Relaxed surfaces of Nb3Al (P63/mmc)

Miller indices refer to the conventional cell with roughly a = 5.8 Å, c = 4.9 Å. A slab's termination, or an adsorbate's site, needn't be the most stable one. Unless it was free, the lattice is the bulk crystal's, which may come from another functional.

A (10-10) slab (6 Al and 18 Nb atoms), relaxed in r2SCAN with the first 8 atoms held:
24
Lattice="4.7649 0 0 0 5.8414 0 0 0 28.2701" pbc="T T F"
Al 3.574 2.921 12.449
Nb 3.574 0 12.464
Nb 1.191 1.447 13.299
Nb 1.191 4.394 13.299
Nb 3.574 1.447 14.971
Nb 3.574 4.394 14.971
Nb 1.191 0 15.806
Al 1.191 2.921 15.821
Al 3.574 0 7.436
Nb 3.574 2.921 7.869
Nb 1.191 1.368 8.248
Nb 1.191 4.474 8.248
Nb 3.574 1.422 10.086
Nb 3.574 4.42 10.086
Nb 1.191 2.921 10.544
Al 1.191 0 10.767
Al 3.574 0 17.503
Nb 3.574 2.921 17.726
Nb 1.191 1.422 18.184
Nb 1.191 4.42 18.184
Nb 3.574 1.368 20.022
Nb 3.574 4.474 20.022
Nb 1.191 2.921 20.401
Al 1.191 0 20.834

A (0001) slab (6 Al and 18 Nb atoms), relaxed in r2SCAN with the first 8 atoms held:
24
Lattice="5.8414 0 0 -2.9207 5.0588 0 0 0 26.6922" pbc="T T F"
Nb 1.447 0.836 12.155
Nb 4.394 0.836 12.155
Al 0 3.373 12.155
Nb 2.921 3.388 12.155
Nb 0 1.671 14.537
Al 2.921 1.686 14.537
Nb -1.473 4.223 14.537
Nb 1.473 4.223 14.537
Al 0 3.373 7.158
Nb 1.533 0.885 7.49
Nb 4.308 0.885 7.49
Nb 2.921 3.288 7.49
Nb 0 1.637 9.745
Nb -1.503 4.24 9.745
Nb 1.503 4.24 9.745
Al 2.921 1.686 9.809
Nb 1.417 0.818 16.948
Nb 4.424 0.818 16.948
Al 0 3.373 16.883
Nb 2.921 3.422 16.948
Nb 0 1.771 19.202
Nb -1.387 4.174 19.202
Nb 1.387 4.174 19.202
Al 2.921 1.686 19.534

A (20-21) slab (10 Al and 30 Nb atoms), relaxed in r2SCAN with the first 8 atoms held:
40
Lattice="5.8414 0 0 2.9207 10.7893 0 0 0 24.1154" pbc="T T F"
Nb 1.473 3.281 11.878
Nb 4.368 3.281 11.878
Al 2.921 8.679 11.872
Nb 5.841 8.686 11.858
Nb 1.473 0.393 12.237
Nb 4.368 0.393 12.237
Al 5.841 5.784 12.244
Nb 2.921 5.777 12.257
Al 2.921 0.37 7.264
Nb 4.406 5.677 7.572
Nb 7.276 5.677 7.572
Nb 5.841 0.28 7.651
Nb 1.444 2.843 7.702
Nb 4.397 2.843 7.702
Al 2.921 8.185 7.726
Nb 5.841 8.345 7.831
Nb 5.841 4.438 9.601
Al 2.921 4.481 9.634
Nb 4.401 9.876 9.631
Nb 7.282 9.876 9.631
Nb 2.921 1.687 9.732
Al 5.841 1.607 10.009
Nb 4.402 6.965 9.981
Nb 7.28 6.965 9.981
Al 5.841 2.066 14.107
Nb 4.36 7.498 14.134
Nb 7.323 7.498 14.134
Nb 2.921 1.986 14.383
Nb 1.48 4.587 14.484
Nb 4.361 4.587 14.484
Nb 2.921 10.025 14.515
Al 5.841 9.982 14.481
Nb 2.921 6.118 16.285
Nb 1.444 0.831 16.413
Nb 4.397 0.831 16.413
Al 5.841 6.278 16.389
Nb 5.841 3.394 16.464
Nb 4.356 8.786 16.543
Nb 7.327 8.786 16.543
Al 2.921 3.304 16.852

A (30-31) slab (14 Al and 42 Nb atoms), relaxed in r2SCAN with the first 24 atoms held:
56
Lattice="5.8414 0 0 2.9207 15.1634 0 0 0 25.1127" pbc="T T F"
Nb 4.368 8.698 10.576
Nb 7.315 8.698 10.576
Nb 2.921 11.223 10.583
Al 5.841 11.228 10.569
Nb 2.921 3.37 11.35
Al 5.841 3.365 11.364
Nb 1.473 5.894 11.357
Nb 4.368 5.894 11.357
Al 2.921 0.556 12.159
Nb 5.841 0.551 12.173
Nb 4.368 13.19 12.166
Nb 7.315 13.19 12.166
Nb 2.921 7.862 12.94
Nb 4.368 10.386 12.947
Nb 7.315 10.386 12.947
Al 5.841 7.857 12.954
Al 2.921 5.048 13.749
Nb 1.447 2.518 13.756
Nb 4.394 2.518 13.756
Nb 5.841 5.043 13.763
Al 5.841 12.348 14.543
Nb 2.921 12.353 14.529
Nb 4.368 14.878 14.536
Nb 7.315 14.878 14.536
Al 5.841 2.079 7.513
Nb 4.366 14.717 7.452
Nb 7.317 14.717 7.452
Nb 2.921 1.819 7.829
Al 2.921 9.596 8.133
Nb 4.384 12.068 8.253
Nb 7.299 12.068 8.253
Nb 5.841 9.502 8.444
Al 5.841 6.679 8.927
Nb 1.401 4.15 9.035
Nb 4.441 4.15 9.035
Nb 2.921 6.842 9.113
Nb 5.841 14.069 9.658
Al 2.921 14.007 9.765
Nb 1.441 1.324 9.96
Nb 4.4 1.324 9.96
Nb 1.479 7.089 15.153
Nb 4.362 7.089 15.153
Al 2.921 9.569 15.348
Nb 5.841 9.507 15.454
Nb 5.841 1.571 15.999
Nb 1.52 4.263 16.078
Nb 4.321 4.263 16.078
Al 2.921 1.734 16.185
Nb 5.841 14.074 16.668
Nb 4.384 11.508 16.86
Nb 7.299 11.508 16.86
Al 2.921 13.98 16.98
Nb 5.841 6.593 17.284
Al 2.921 6.334 17.6
Nb 4.366 8.859 17.66
Nb 7.317 8.859 17.66
